Relaxed structures from a DFT study of interstitial O in a stack of monoclinic HfO2(010) between TiN(001) electrodes with 7.5 more O per nm²

They can include metastable forms and reference structures, such as a clean host or a free molecule. Learned potentials proposed many of the starting structures, and made any amorphous part.

A periodic cell (Hf56N60O129Ti60), relaxed in r2SCAN:
305
Lattice="10.59 0 0 3.6134 10.0883 0 0.1705 -0.6816 30.7804" pbc="T T T"
Ti 1.541 4.272 0.012
Ti 12.715 8.515 0.023
Ti 3.262 1.769 0.145
N 8.255 7.261 0.075
N 10.045 4.877 0.179
N 5.904 5.538 0.182
N 12.401 6.401 0.239
N 10.684 8.929 0.233
N 9.573 0.385 0.33
N 5.265 1.477 0.327
N 1.188 2.198 0.311
N 7.53 3.126 0.307
N 3.557 3.881 0.277
N 4.228 7.999 0.333
N 6.544 9.715 0.33
Ti 10.032 4.735 2.11
Ti 8.302 7.296 2.096
N 7.364 0.949 2.229
Ti 7.661 3.019 2.181
N 7.975 5.171 2.246
Ti 5.923 5.578 2.212
Ti 10.646 8.963 2.233
Ti 9.431 0.522 2.284
Ti 5.302 1.37 2.304
N 3.224 1.774 2.337
Ti 1.141 2.196 2.301
N 12.056 4.308 2.25
N 3.85 5.979 2.284
Ti 12.364 6.422 2.286
N 10.352 6.833 2.317
N 12.717 8.502 2.316
N 8.608 9.382 2.303
Ti 6.558 9.716 2.3
N 0.893 0.079 2.369
N 9.706 2.635 2.388
N 5.597 3.469 2.36
Ti 3.537 3.897 2.354
N 6.243 7.654 2.387
Ti 4.214 8.055 2.361
N 8.402 7.361 4.108
Ti 8.014 5.127 4.267
N 5.817 5.496 4.262
Ti 5.639 3.495 4.448
Ti 12.024 4.33 4.431
N 9.983 4.757 4.41
Ti 10.316 6.825 4.393
Ti 12.664 8.499 4.446
N 10.655 8.93 4.449
Ti 8.629 9.31 4.426
Ti 0.867 0.084 4.487
N 9.404 0.527 4.459
Ti 7.358 0.971 4.465
N 5.298 1.37 4.456
Ti 3.245 1.794 4.454
N 1.169 2.21 4.463
Ti 9.683 2.679 4.467
N 7.665 3.093 4.474
N 3.54 3.881 4.466
Ti 3.851 5.98 4.458
N 12.376 6.407 4.458
Ti 6.361 7.534 4.547
N 4.208 8.067 4.483
N 6.553 9.734 4.481
O 7.393 6.244 5.701
N 8.596 9.326 6.547
N 0.869 0.108 6.59
Ti 9.373 0.5 6.611
Ti 5.289 1.36 6.633
N 3.22 1.8 6.569
Ti 1.174 2.257 6.625
N 9.709 2.641 6.592
N 5.636 3.483 6.644
Ti 3.495 3.91 6.591
N 12.049 4.324 6.566
N 3.862 5.981 6.64
Ti 4.125 8.061 6.596
N 12.689 8.499 6.553
Ti 6.567 9.774 6.626
N 7.341 0.927 6.672
Ti 12.323 6.41 6.687
N 10.273 6.776 6.685
Ti 10.661 8.94 6.678
Ti 7.711 3.023 6.847
Ti 6.004 5.507 6.79
N 6.136 7.803 6.813
Ti 8.349 7.317 6.99
Ti 10.008 4.682 7.063
N 8.08 4.932 7.392
N 9.429 0.425 8.609
N 5.166 1.406 8.602
N 1.186 2.165 8.621
N 3.495 3.913 8.628
N 10.686 8.876 8.649
N 6.524 9.784 8.648
N 5.798 5.582 8.712
N 12.365 6.547 8.698
N 4.114 8.093 8.681
Ti 0.848 0.118 8.787
N 7.636 2.856 8.811
N 8.212 7.458 8.848
Ti 5.511 3.392 8.947
N 10.177 4.545 8.921
Ti 3.83 5.959 8.917
Ti 6.135 7.746 8.945
Ti 7.384 0.845 9.119
Ti 3.201 1.743 9.225
Ti 10.425 6.982 9.331
Ti 12.789 8.474 9.338
Ti 9.702 2.45 9.597
Ti 1.572 3.981 9.562
Ti 8.082 4.921 9.551
Ti 8.423 9.576 9.573
O 0.956 0.36 10.542
O 6.327 0.353 10.559
O 8.604 1.156 10.7
O 2.729 2.94 10.704
O 5.483 3.259 10.708
O 3.733 0.711 10.773
O 3.897 5.872 10.845
O 9.314 6.126 10.819
O 10.886 2.969 10.929
O 11.292 7.83 10.856
O 6.018 7.915 10.858
O 8.618 3.649 11.003
O 11.978 5.255 11.007
O 6.903 5.468 11.028
O 13.618 8.402 11.066
O 8.543 8.574 11.188
Hf 10.275 4.693 11.979
Hf 5.166 4.77 11.993
Hf 4.815 9.108 11.967
Hf 10.247 9.162 12.111
Hf 12.877 6.77 12.152
Hf 7.599 6.995 12.168
Hf 3.095 1.864 12.378
Hf 8.376 2.06 12.456
O 1.564 0.727 13.078
O 6.881 0.822 13.119
O 4.498 3.232 13.291
O 11.391 5.836 13.319
O 6.135 5.925 13.326
O 3.515 5.649 13.435
O 8.784 5.697 13.446
O 11.695 8.317 13.421
O 6.381 8.379 13.422
O 1.921 3.172 13.526
O 7.137 3.302 13.519
O 9.8 3.273 13.459
O 3.708 8.184 13.466
O 9.058 8.238 13.541
O 9.485 0.778 13.619
O 4.217 0.749 13.681
Hf 11.099 1.91 14.431
Hf 5.761 1.946 14.452
Hf 10.283 6.944 14.568
Hf 4.976 6.984 14.564
Hf 3.112 4.164 14.884
Hf 8.407 4.202 14.928
Hf 7.639 9.223 14.911
Hf 12.933 9.228 14.884
O 0.427 0.202 15.591
O 5.72 0.229 15.627
O 4.764 5.278 15.673
O 10.039 5.288 15.717
O 1.691 2.806 16.009
O 4.341 2.804 15.961
O 6.991 2.825 16.004
O 9.641 2.805 16.002
O 6.191 7.878 15.987
O 11.494 7.88 15.977
O 3.533 7.854 16.05
O 8.835 7.851 16.075
O 8.368 0.236 16.334
O 2.138 5.31 16.257
O 7.428 5.331 16.29
O 3.064 0.234 16.351
Hf 5.776 4.214 17.06
Hf 11.074 4.189 17.064
Hf 4.96 9.263 17.072
Hf 10.262 9.264 17.068
Hf 3.087 1.942 17.483
Hf 8.387 1.942 17.486
Hf 7.558 6.993 17.517
Hf 12.848 6.976 17.499
O 1.376 0.887 18.182
O 6.68 0.882 18.193
O 5.855 5.917 18.219
O 11.158 5.909 18.214
O 4.514 3.327 18.512
O 9.81 3.327 18.532
O 1.872 3.336 18.614
O 7.166 3.34 18.613
O 3.695 8.377 18.558
O 6.344 8.381 18.608
O 8.994 8.386 18.566
O 11.645 8.369 18.607
O 3.211 5.911 18.929
O 8.507 5.915 18.936
O 4.019 0.887 18.962
O 9.317 0.877 18.959
Hf 5.738 1.949 19.642
Hf 11.028 1.944 19.647
Hf 4.911 6.995 19.648
Hf 10.211 6.992 19.646
Hf 3.141 4.209 20.077
Hf 8.434 4.206 20.081
Hf 7.616 9.257 20.08
Hf 12.908 9.251 20.082
O 0.425 0.224 20.765
O 5.715 0.236 20.773
O 4.84 5.291 20.798
O 10.138 5.286 20.796
O 1.709 2.821 21.125
O 7.001 2.825 21.128
O 6.181 7.863 21.116
O 11.476 7.861 21.125
O 4.357 2.824 21.169
O 9.65 2.814 21.168
O 3.539 7.874 21.218
O 8.834 7.874 21.197
O 3.063 0.225 21.548
O 8.359 0.224 21.548
O 2.196 5.284 21.513
O 7.482 5.289 21.513
Hf 5.793 4.221 22.222
Hf 11.085 4.208 22.214
Hf 4.965 9.255 22.244
Hf 10.257 9.26 22.241
Hf 3.088 1.941 22.649
Hf 8.38 1.935 22.661
Hf 7.569 7.012 22.656
Hf 12.863 6.996 22.668
O 1.368 0.878 23.372
O 6.661 0.877 23.391
O 11.218 5.871 23.442
O 5.917 5.888 23.464
O 4.515 3.347 23.674
O 9.806 3.342 23.661
O 6.363 8.395 23.721
O 9.004 8.396 23.726
O 1.855 3.314 23.751
O 7.143 3.314 23.753
O 3.711 8.395 23.772
O 11.653 8.378 23.752
O 3.297 5.921 24.038
O 8.611 5.915 23.996
O 4.015 0.91 24.129
O 9.294 0.884 24.131
Hf 5.703 1.965 24.839
Hf 10.998 1.955 24.816
Hf 4.944 7.025 24.831
Hf 10.243 7.001 24.802
Hf 8.355 4.263 25.146
Hf 3.076 4.228 25.152
Hf 7.571 9.296 25.282
Hf 12.886 9.266 25.307
O 10.863 0.332 26.042
O 5.587 0.319 26.097
O 9.551 2.95 26.211
O 9.834 5.496 26.242
O 6.178 7.993 26.202
O 1.636 2.799 26.323
O 6.904 2.883 26.317
O 4.314 3.008 26.263
O 4.508 5.55 26.271
O 8.859 7.942 26.272
O 11.532 7.873 26.251
O 12.472 5.253 26.377
O 7.205 5.35 26.365
O 3.578 7.974 26.44
O 2.911 0.381 26.645
O 8.171 0.288 26.679
Hf 10.277 9.121 27.32
Hf 5.028 9.281 27.335
Hf 10.983 4.166 27.506
Hf 5.712 4.402 27.548
Hf 8.308 2.083 27.659
Hf 2.786 6.486 27.699
Hf 8.285 6.525 27.702
Hf 3.162 2.127 27.772
O 10.019 2.631 28.604
O 11.645 5.719 28.621
O 4.911 2.829 28.698
O 6.575 5.936 28.658
O 9.931 7.503 28.715
O 9.227 5.053 28.802
O 7.64 8.164 28.845
O 0.604 0.284 28.921
O 1.912 3.306 28.89
O 7.248 3.426 28.883
O 4.009 5.374 28.873
O 12.968 7.945 29.025
O 5.222 8.162 29.027
O 6.281 -0.148 29.094
O 3.259 0.765 29.183
O 8.495 0.811 29.231
Ti 10.232 1.377 29.998
Ti 10.544 6.146 30.11
Ti 6.403 7.033 30.213
Ti 8.829 8.605 30.174
Ti 5.74 2.869 30.443
Ti 8.205 4.381 30.382
Ti 4.798 9.252 30.535
Ti 7.419 0.313 30.674
Ti 4.008 5.314 30.777

A periodic cell (Hf56N60O129Ti60), relaxed in r2SCAN:
305
Lattice="10.59 0 0 3.6134 10.0883 0 0.1705 -0.6816 30.7804" pbc="T T T"
Ti 12.117 4.309 0.009
Ti 3.86 6.013 0.02
Ti 12.731 8.529 0.01
N 10.089 4.912 0.141
N 8.249 7.274 0.125
Ti 3.273 1.781 0.15
N 5.926 5.557 0.211
N 12.408 6.429 0.232
N 10.68 8.96 0.223
N 9.605 0.392 0.311
N 5.266 1.486 0.325
N 1.185 2.216 0.297
N 7.508 3.146 0.294
N 3.565 3.9 0.278
N 4.239 8.016 0.329
N 6.558 9.729 0.334
Ti 9.978 4.796 2.102
Ti 8.287 7.274 2.079
Ti 9.426 0.513 2.237
N 7.36 0.958 2.217
Ti 7.648 3.082 2.181
N 12.088 4.323 2.228
Ti 10.615 8.962 2.195
Ti 5.279 1.396 2.334
N 3.225 1.797 2.321
Ti 1.184 2.208 2.267
N 9.706 2.65 2.348
Ti 3.571 3.925 2.331
N 7.977 5.197 2.268
Ti 5.953 5.579 2.269
N 3.874 6.001 2.295
Ti 12.395 6.461 2.279
N 10.316 6.906 2.303
N 12.713 8.521 2.292
N 8.602 9.355 2.346
Ti 6.563 9.726 2.311
N 0.9 0.094 2.366
N 5.585 3.508 2.361
N 6.261 7.66 2.375
Ti 4.215 8.079 2.363
N 10.125 4.885 4.094
Ti 9.715 2.627 4.32
N 7.562 3.005 4.287
Ti 7.358 0.978 4.43
Ti 3.217 1.818 4.446
Ti 12.028 4.359 4.386
N 12.376 6.439 4.444
Ti 10.327 6.856 4.386
Ti 12.682 8.543 4.431
N 10.648 8.956 4.429
Ti 0.857 0.125 4.482
N 9.406 0.562 4.453
N 5.295 1.383 4.453
N 1.136 2.243 4.468
Ti 5.652 3.506 4.473
N 3.54 3.907 4.459
N 5.963 5.571 4.467
Ti 3.829 6.001 4.456
N 8.301 7.249 4.473
Ti 6.277 7.644 4.488
N 4.182 8.097 4.468
Ti 8.624 9.334 4.461
N 6.55 9.78 4.47
Ti 8.087 5.085 4.556
O 9.117 3.819 5.716
N 11.985 4.337 6.537
N 12.69 8.505 6.541
N 8.608 9.395 6.531
N 0.891 0.09 6.606
Ti 5.267 1.397 6.585
N 3.223 1.816 6.58
N 5.634 3.491 6.619
Ti 3.466 3.921 6.608
N 3.822 5.998 6.624
N 10.302 6.858 6.644
N 6.234 7.694 6.635
Ti 4.131 8.062 6.558
Ti 6.584 9.797 6.578
Ti 9.413 0.484 6.706
N 7.371 0.98 6.653
Ti 1.165 2.253 6.724
N 7.884 5.389 6.73
Ti 5.955 5.585 6.662
Ti 12.35 6.454 6.717
Ti 10.654 8.961 6.7
Ti 7.771 2.996 6.795
Ti 8.289 7.321 6.79
Ti 10.017 4.892 7.045
N 9.798 2.376 7.252
N 5.232 1.415 8.595
N 3.513 3.927 8.613
N 6.569 9.729 8.631
N 9.456 0.242 8.657
N 1.308 2.109 8.673
N 5.808 5.607 8.652
N 12.385 6.583 8.668
N 4.19 8.046 8.657
N 10.614 8.963 8.653
Ti 0.969 -0.03 8.804
N 7.635 3.047 8.755
N 8.269 7.492 8.763
Ti 5.532 3.47 8.859
N 9.887 4.953 8.892
Ti 3.856 5.978 8.887
Ti 6.215 7.681 8.988
Ti 7.285 0.897 9.126
Ti 3.276 1.751 9.222
Ti 9.838 2.184 9.252
Ti 10.168 6.961 9.362
Ti 12.699 8.433 9.357
Ti 8.477 9.566 9.496
Ti 1.611 3.936 9.71
Ti 8.039 4.77 9.812
O 0.916 0.376 10.55
O 6.32 0.392 10.601
O 8.575 1.312 10.59
O 5.539 3.349 10.647
O 10.798 3.101 10.734
O 3.737 0.745 10.757
O 2.797 3.011 10.773
O 3.88 5.898 10.83
O 11.271 7.842 10.821
O 6.018 7.971 10.853
O 11.962 5.288 11.019
O 6.818 5.597 11.028
O 9.28 6.191 10.985
O 13.593 8.409 11.062
O 8.509 3.758 11.224
O 8.526 8.585 11.159
Hf 10.268 4.7 12.022
Hf 5.123 4.784 11.982
Hf 4.781 9.118 11.966
Hf 10.225 9.14 12.098
Hf 12.865 6.79 12.165
Hf 7.59 7.031 12.223
Hf 3.127 1.832 12.398
Hf 8.391 2.021 12.445
O 1.579 0.713 13.082
O 6.903 0.787 13.13
O 4.523 3.212 13.288
O 6.121 5.904 13.34
O 3.506 5.629 13.424
O 11.396 5.819 13.351
O 11.682 8.298 13.419
O 6.366 8.379 13.443
O 1.932 3.149 13.524
O 9.823 3.238 13.457
O 8.769 5.689 13.505
O 3.695 8.159 13.462
O 9.044 8.225 13.542
O 9.519 0.736 13.585
O 7.169 3.247 13.558
O 4.239 0.725 13.687
Hf 11.111 1.892 14.437
Hf 5.782 1.928 14.463
Hf 10.271 6.929 14.585
Hf 4.971 6.97 14.571
Hf 3.115 4.15 14.885
Hf 8.411 4.178 14.947
Hf 7.637 9.212 14.934
Hf 12.926 9.213 14.885
O 0.423 0.183 15.593
O 5.718 0.214 15.643
O 4.758 5.268 15.68
O 10.042 5.273 15.739
O 1.696 2.793 16.01
O 4.343 2.79 15.96
O 6.988 2.807 16.03
O 9.648 2.782 16.007
O 6.187 7.863 15.997
O 11.491 7.869 15.984
O 3.526 7.842 16.05
O 8.831 7.838 16.081
O 8.365 0.228 16.329
O 2.141 5.294 16.262
O 7.427 5.313 16.301
O 3.058 0.225 16.354
Hf 5.774 4.202 17.067
Hf 11.079 4.173 17.073
Hf 4.956 9.251 17.079
Hf 10.265 9.25 17.08
Hf 3.089 1.933 17.489
Hf 8.388 1.929 17.496
Hf 7.556 6.977 17.527
Hf 12.848 6.961 17.504
O 1.377 0.876 18.186
O 6.688 0.866 18.207
O 5.855 5.905 18.227
O 11.163 5.894 18.223
O 4.514 3.315 18.516
O 9.809 3.315 18.537
O 1.874 3.323 18.618
O 7.166 3.328 18.623
O 3.694 8.364 18.56
O 6.343 8.37 18.613
O 8.994 8.372 18.571
O 11.646 8.357 18.611
O 3.214 5.899 18.932
O 8.508 5.902 18.942
O 4.023 0.874 18.962
O 9.321 0.862 18.961
Hf 5.738 1.939 19.649
Hf 11.029 1.933 19.653
Hf 4.91 6.986 19.655
Hf 10.212 6.98 19.653
Hf 3.141 4.2 20.084
Hf 8.433 4.196 20.089
Hf 7.616 9.247 20.085
Hf 12.908 9.241 20.089
O 0.425 0.213 20.768
O 5.713 0.227 20.779
O 4.839 5.282 20.804
O 10.136 5.276 20.803
O 1.708 2.813 21.128
O 7 2.817 21.134
O 6.181 7.855 21.121
O 11.476 7.853 21.129
O 4.357 2.815 21.171
O 9.651 2.804 21.171
O 3.539 7.864 21.221
O 8.835 7.865 21.201
O 3.062 0.218 21.549
O 8.359 0.217 21.55
O 2.195 5.277 21.516
O 7.482 5.282 21.517
Hf 5.792 4.214 22.228
Hf 11.084 4.2 22.22
Hf 4.965 9.248 22.25
Hf 10.258 9.253 22.247
Hf 3.088 1.934 22.653
Hf 8.378 1.929 22.667
Hf 7.569 7.005 22.661
Hf 12.863 6.989 22.673
O 1.366 0.873 23.373
O 6.66 0.872 23.394
O 11.219 5.865 23.447
O 5.918 5.882 23.469
O 4.512 3.343 23.676
O 9.802 3.338 23.663
O 6.363 8.39 23.725
O 9.004 8.39 23.729
O 1.854 3.308 23.753
O 7.141 3.31 23.756
O 3.711 8.389 23.774
O 11.653 8.373 23.754
O 3.299 5.914 24.039
O 8.61 5.911 24.001
O 4.016 0.904 24.13
O 9.293 0.878 24.132
Hf 5.701 1.964 24.844
Hf 10.995 1.953 24.818
Hf 4.944 7.021 24.836
Hf 10.243 6.996 24.807
Hf 3.073 4.223 25.156
Hf 8.349 4.26 25.153
Hf 7.572 9.294 25.286
Hf 12.885 9.261 25.31
O 10.863 0.328 26.038
O 5.59 0.316 26.096
O 9.548 2.946 26.209
O 9.831 5.493 26.247
O 11.532 7.871 26.25
O 6.182 7.988 26.205
O 1.63 2.8 26.323
O 6.901 2.882 26.316
O 4.311 3.005 26.263
O 4.505 5.549 26.275
O 8.861 7.942 26.274
O 12.474 5.254 26.379
O 7.2 5.351 26.372
O 3.581 7.97 26.438
O 2.913 0.38 26.644
O 8.176 0.285 26.683
Hf 10.279 9.12 27.323
Hf 5.029 9.281 27.332
Hf 10.983 4.166 27.505
Hf 5.707 4.412 27.562
Hf 8.301 2.083 27.66
Hf 2.795 6.481 27.704
Hf 8.279 6.531 27.705
Hf 3.16 2.127 27.777
O 10.011 2.644 28.597
O 11.644 5.724 28.618
O 4.907 2.833 28.7
O 6.581 5.939 28.68
O 9.925 7.511 28.721
O 9.215 5.074 28.817
O 0.613 0.304 28.904
O 1.916 3.315 28.886
O 7.242 3.441 28.874
O 4.024 5.381 28.881
O 7.641 8.162 28.857
O 12.966 7.953 29.011
O 5.226 8.175 29.027
O 6.266 -0.129 29.082
O 3.258 0.767 29.186
O 8.491 0.824 29.24
Ti 10.242 1.389 29.985
Ti 10.558 6.148 30.107
Ti 6.399 7.052 30.233
Ti 8.83 8.637 30.17
Ti 5.727 2.884 30.448
Ti 8.166 4.396 30.381
Ti 4.812 9.277 30.528
Ti 7.393 0.353 30.681

A periodic cell (Hf56N60O129Ti60), relaxed in r2SCAN:
305
Lattice="10.59 0 0 3.6134 10.0883 0 0.1705 -0.6816 30.7804" pbc="T T T"
Ti 1.569 4.233 0.008
Ti 3.885 5.961 0.03
Ti 12.758 8.471 0.016
Ti 3.287 1.713 0.144
N 8.285 7.221 0.133
N 10.092 4.818 0.197
N 5.95 5.478 0.22
N 12.431 6.367 0.24
N 10.709 8.883 0.233
N 9.586 0.36 0.314
N 5.301 1.422 0.333
N 1.22 2.157 0.299
N 7.565 3.083 0.313
N 3.586 3.844 0.278
N 4.258 7.969 0.32
N 6.578 9.692 0.329
Ti 10.024 4.708 2.121
Ti 8.32 7.216 2.08
N 7.392 0.901 2.237
Ti 7.696 3.007 2.208
Ti 10.656 8.883 2.213
N 0.922 0.038 2.341
Ti 9.466 0.486 2.256
Ti 5.327 1.327 2.312
N 3.264 1.733 2.323
Ti 1.183 2.164 2.3
Ti 3.608 3.85 2.337
N 12.094 4.269 2.253
N 8.018 5.129 2.271
Ti 5.975 5.528 2.262
N 3.897 5.94 2.28
Ti 12.405 6.369 2.29
N 10.349 6.796 2.341
Ti 4.238 8.031 2.346
N 12.739 8.458 2.298
N 8.639 9.289 2.332
Ti 6.59 9.67 2.308
N 9.733 2.597 2.368
N 5.634 3.434 2.363
N 6.291 7.602 2.361
N 9.431 0.482 4.442
Ti 7.391 0.906 4.401
Ti 3.267 1.749 4.424
N 1.201 2.166 4.441
Ti 9.739 2.602 4.446
N 3.575 3.845 4.437
Ti 12.081 4.271 4.408
N 10.055 4.684 4.435
Ti 8.02 5.107 4.44
N 5.97 5.52 4.442
Ti 3.902 5.938 4.437
N 12.412 6.369 4.442
Ti 10.344 6.783 4.438
N 8.325 7.194 4.448
Ti 12.717 8.474 4.43
Ti 0.892 0.06 4.461
N 5.335 1.315 4.457
N 7.696 3.012 4.463
Ti 5.66 3.437 4.463
Ti 6.309 7.593 4.478
N 4.219 8.039 4.454
N 10.682 8.885 4.456
Ti 8.656 9.258 4.468
N 6.581 9.717 4.457
O 7.382 0.93 6.491
Ti 3.545 3.863 6.538
N 12.097 4.28 6.532
N 10.358 6.732 6.526
N 12.744 8.445 6.496
N 8.611 9.295 6.481
N 0.896 0.064 6.595
Ti 5.221 1.366 6.614
N 3.261 1.755 6.562
Ti 1.213 2.207 6.597
N 9.727 2.581 6.556
N 5.644 3.428 6.588
N 8.037 5.081 6.555
Ti 5.965 5.527 6.594
N 3.899 5.947 6.598
Ti 12.418 6.353 6.609
N 6.291 7.613 6.639
Ti 4.18 8.039 6.551
Ti 6.605 9.699 6.589
Ti 9.471 0.437 6.65
Ti 7.745 3.089 6.669
Ti 10.651 8.827 6.726
Ti 10.085 4.694 6.758
Ti 8.348 7.136 6.828
N 9.381 0.241 8.569
N 5.192 1.49 8.598
N 1.219 2.205 8.605
N 3.556 3.907 8.581
N 4.231 8.028 8.629
N 10.972 8.309 8.59
N 10.219 9.43 8.602
N 6.596 9.735 8.627
N 7.668 3.022 8.675
N 5.964 5.528 8.664
N 12.52 6.305 8.686
N 8.26 7.038 8.724
Ti 0.934 0.102 8.782
N 10.118 4.651 8.787
Ti 5.59 3.462 8.868
Ti 3.911 5.903 8.894
Ti 6.236 7.644 8.924
Ti 3.199 1.915 9.211
Ti 7.4 1.053 9.284
Ti 12.922 8.37 9.274
Ti 1.623 4.127 9.441
Ti 9.767 2.709 9.534
Ti 10.567 6.588 9.5
Ti 7.944 5.112 9.588
Ti 8.398 9.777 9.587
O 1.025 0.381 10.525
O 8.759 1.335 10.634
O 5.545 3.349 10.648
O 6.395 0.589 10.748
O 2.749 3.115 10.709
O 3.748 0.873 10.767
O 3.885 5.859 10.818
O 6.054 7.938 10.822
O 10.931 3.122 10.86
O 11.816 5.441 10.905
O 9.286 6.174 10.941
O 11.317 7.892 10.917
O 8.617 3.746 10.993
O 13.681 8.405 11.032
O 6.878 5.537 11.07
O 8.558 8.631 11.09
Hf 10.236 4.714 12.029
Hf 5.137 4.778 11.995
Hf 4.829 9.125 11.955
Hf 10.236 9.178 12.098
Hf 12.843 6.86 12.173
Hf 7.59 7.079 12.192
Hf 3.039 1.94 12.359
Hf 8.324 2.073 12.436
O 1.532 0.765 13.061
O 6.908 0.803 13.226
O 4.454 3.257 13.283
O 11.375 5.859 13.33
O 6.097 5.98 13.311
O 9.737 3.262 13.449
O 3.475 5.673 13.43
O 3.683 8.21 13.449
O 11.673 8.33 13.447
O 6.361 8.432 13.401
O 1.851 3.226 13.518
O 7.082 3.334 13.492
O 8.741 5.721 13.486
O 9.022 8.256 13.511
O 9.467 0.789 13.589
O 4.171 0.788 13.665
Hf 11.059 1.921 14.424
Hf 5.726 1.958 14.444
Hf 4.93 6.997 14.561
Hf 10.243 6.956 14.576
Hf 3.068 4.19 14.883
Hf 8.359 4.212 14.93
Hf 7.6 9.266 14.912
Hf 12.892 9.261 14.886
O 0.39 0.222 15.589
O 5.661 0.254 15.644
O 4.723 5.299 15.67
O 10.002 5.296 15.719
O 1.655 2.82 16.003
O 4.299 2.828 15.959
O 6.951 2.839 15.995
O 9.601 2.817 15.999
O 3.488 7.875 16.044
O 6.153 7.899 15.971
O 11.449 7.895 15.989
O 8.792 7.87 16.059
O 3.016 0.254 16.344
O 8.323 0.254 16.329
O 7.386 5.343 16.288
O 12.689 5.326 16.258
Hf 5.735 4.223 17.057
Hf 11.037 4.196 17.065
Hf 4.921 9.274 17.07
Hf 10.22 9.276 17.069
Hf 3.05 1.958 17.483
Hf 8.35 1.955 17.49
Hf 7.52 7.004 17.512
Hf 12.809 6.99 17.502
O 1.34 0.896 18.18
O 6.648 0.893 18.196
O 5.816 5.93 18.21
O 11.122 5.917 18.213
O 4.479 3.334 18.512
O 9.774 3.333 18.532
O 1.836 3.345 18.613
O 7.129 3.352 18.609
O 3.658 8.383 18.555
O 6.307 8.391 18.601
O 8.957 8.39 18.559
O 11.606 8.38 18.609
O 3.173 5.918 18.93
O 8.467 5.923 18.934
O 3.984 0.892 18.957
O 9.282 0.883 18.956
Hf 10.994 1.948 19.649
Hf 5.701 1.954 19.645
Hf 4.874 6.999 19.648
Hf 10.175 6.996 19.648
Hf 3.107 4.213 20.079
Hf 8.4 4.212 20.081
Hf 7.581 9.261 20.078
Hf 12.873 9.256 20.085
O 0.391 0.226 20.765
O 5.681 0.237 20.772
O 4.81 5.292 20.796
O 10.105 5.287 20.794
O 1.677 2.821 21.124
O 6.969 2.827 21.126
O 6.149 7.864 21.112
O 11.443 7.86 21.124
O 4.324 2.827 21.17
O 9.616 2.817 21.168
O 3.505 7.875 21.216
O 8.8 7.877 21.197
O 3.031 0.225 21.546
O 8.324 0.227 21.545
O 7.452 5.29 21.515
O 12.754 5.284 21.515
Hf 5.762 4.219 22.224
Hf 11.053 4.206 22.215
Hf 4.934 9.253 22.244
Hf 10.225 9.259 22.243
Hf 3.061 1.936 22.655
Hf 8.35 1.935 22.665
Hf 7.539 7.009 22.661
Hf 12.833 6.992 22.672
O 1.34 0.874 23.371
O 6.632 0.874 23.393
O 11.186 5.868 23.442
O 5.886 5.885 23.464
O 4.49 3.339 23.677
O 9.778 3.337 23.662
O 6.332 8.392 23.72
O 8.975 8.389 23.73
O 11.622 8.375 23.746
O 1.828 3.311 23.751
O 7.115 3.313 23.755
O 3.681 8.389 23.77
O 3.266 5.914 24.043
O 8.574 5.909 24.008
O 3.987 0.903 24.135
O 9.266 0.878 24.128
Hf 10.971 1.949 24.818
Hf 5.679 1.958 24.849
Hf 4.914 7.021 24.835
Hf 10.212 6.992 24.805
Hf 3.055 4.214 25.156
Hf 8.328 4.251 25.157
Hf 7.543 9.284 25.289
Hf 12.856 9.255 25.304
O 10.83 0.323 26.04
O 5.558 0.307 26.104
O 9.537 2.94 26.211
O 11.499 7.867 26.237
O 6.147 7.985 26.2
O 1.622 2.788 26.32
O 6.895 2.866 26.319
O 4.299 2.998 26.267
O 4.494 5.539 26.28
O 9.819 5.482 26.252
O 8.829 7.925 26.286
O 12.461 5.244 26.382
O 7.193 5.336 26.39
O 3.549 7.957 26.437
O 2.88 0.366 26.647
O 8.145 0.273 26.676
Hf 10.255 9.104 27.32
Hf 4.991 9.271 27.337
Hf 10.978 4.149 27.506
Hf 5.701 4.4 27.579
Hf 8.305 2.061 27.66
Hf 2.809 6.446 27.71
Hf 8.293 6.496 27.727
Hf 3.165 2.101 27.775
O 10.023 2.614 28.596
O 11.659 5.689 28.632
O 4.924 2.797 28.697
O 6.592 5.912 28.697
O 9.945 7.475 28.729
O 9.236 5.031 28.837
O 0.615 0.291 28.922
O 1.922 3.28 28.893
O 7.25 3.397 28.897
O 4.039 5.336 28.879
O 7.666 8.124 28.883
O 12.997 7.915 29.019
O 5.242 8.166 29.027
O 6.307 -0.174 29.101
O 3.299 0.735 29.177
O 8.518 0.784 29.223
Ti 10.235 1.387 30.015
Ti 10.573 6.115 30.123
Ti 6.417 7.055 30.235
Ti 8.871 8.594 30.2
Ti 5.761 2.821 30.446
Ti 8.192 4.336 30.406
Ti 4.81 9.269 30.534
Ti 7.461 0.288 30.681
